Relaxed crystal structures

Y6O (Pnma), relaxed in r2SCAN:
{"group": "Pnma", "cell": {"a": 11.666, "b": 10.767, "c": 6.225}, "sites": [["Y", "4c", 0.0028, 0.25, 0.2273], ["Y", "4c", 0.2599, 0.25, 0.9067], ["Y", "8d", 0, 0.5916, 0.252], ["Y", "8d", 0.2408, 0.5879, 0.9235], ["O", "4c", 0.3757, 0.25, 0.5877]]}

Ta5Mn3 (P4/mmm), relaxed in r2SCAN:
{"group": "P4/mmm", "cell": {"a": 3.077, "c": 12.792}, "sites": [["Ta", "1a", 0, 0, 0], ["Ta", "2g", 0, 0, 0.2363], ["Ta", "2h", 0.5, 0.5, 0.3819], ["Mn", "1b", 0, 0, 0.5], ["Mn", "2h", 0.5, 0.5, 0.1188]]}

Ta5Mn3 (P-4m2), relaxed in r2SCAN:
{"group": "P-4m2", "cell": {"a": 5.094, "c": 5.058}, "sites": [["Mn", "1a", 0, 0, 0], ["Ta", "1d", 0, 0, 0.5], ["Mn", "2g", 0, 0.5, 0.7494], ["Ta", "4k", 0.251, 0.5, 0.2527]]}

Ta5Mn3 (P4/mmm), relaxed in revTPSS:
{"group": "P4/mmm", "cell": {"a": 3.063, "c": 12.709}, "sites": [["Ta", "1a", 0, 0, 0], ["Ta", "2g", 0, 0, 0.2366], ["Ta", "2h", 0.5, 0.5, 0.3818], ["Mn", "1b", 0, 0, 0.5], ["Mn", "2h", 0.5, 0.5, 0.119]]}

Cr3Rh7 (C2/m), relaxed in r2SCAN:
{"group": "C2/m", "cell": {"a": 13.683, "b": 3.797, "c": 5.344, "beta": 101.85}, "sites": [["Cr", "2a", 0, 0, 0], ["Cr", "4i", 0.1964, 0, 0.6043], ["Rh", "2c", 0, 0, 0.5], ["Rh", "4i", 0.2021, 0, 0.1066], ["Rh", "4i", 0.3976, 0, 0.6958], ["Rh", "4i", 0.4012, 0, 0.1976]]}

Cr3Rh7 (Amm2), relaxed in r2SCAN:
{"group": "Amm2", "cell": {"a": 4.296, "b": 13.483, "c": 4.669}, "sites": [["Cr", "2a", 0, 0, 0], ["Rh", "4d", 0, 0.2012, 0.0046], ["Rh", "4d", 0, 0.4012, -0.0028], ["Rh", "2b", 0.5, 0, 0.3299], ["Cr", "4e", 0.5, 0.1993, 0.3371], ["Rh", "4e", 0.5, 0.3975, 0.3319]]}

Fe2B (I4/mcm), relaxed in r2SCAN:
{"group": "I4/mcm", "cell": {"a": 5.091, "c": 4.234}, "sites": [["Fe", "8h", 0.1673, 0.6673, 0], ["B", "4a", 0, 0, 0.25]]}

Zn (Fm-3m), relaxed in r2SCAN:
{"group": "Fm-3m", "cell": {"a": 3.857}, "sites": [["Zn", "4a", 0, 0, 0]]}
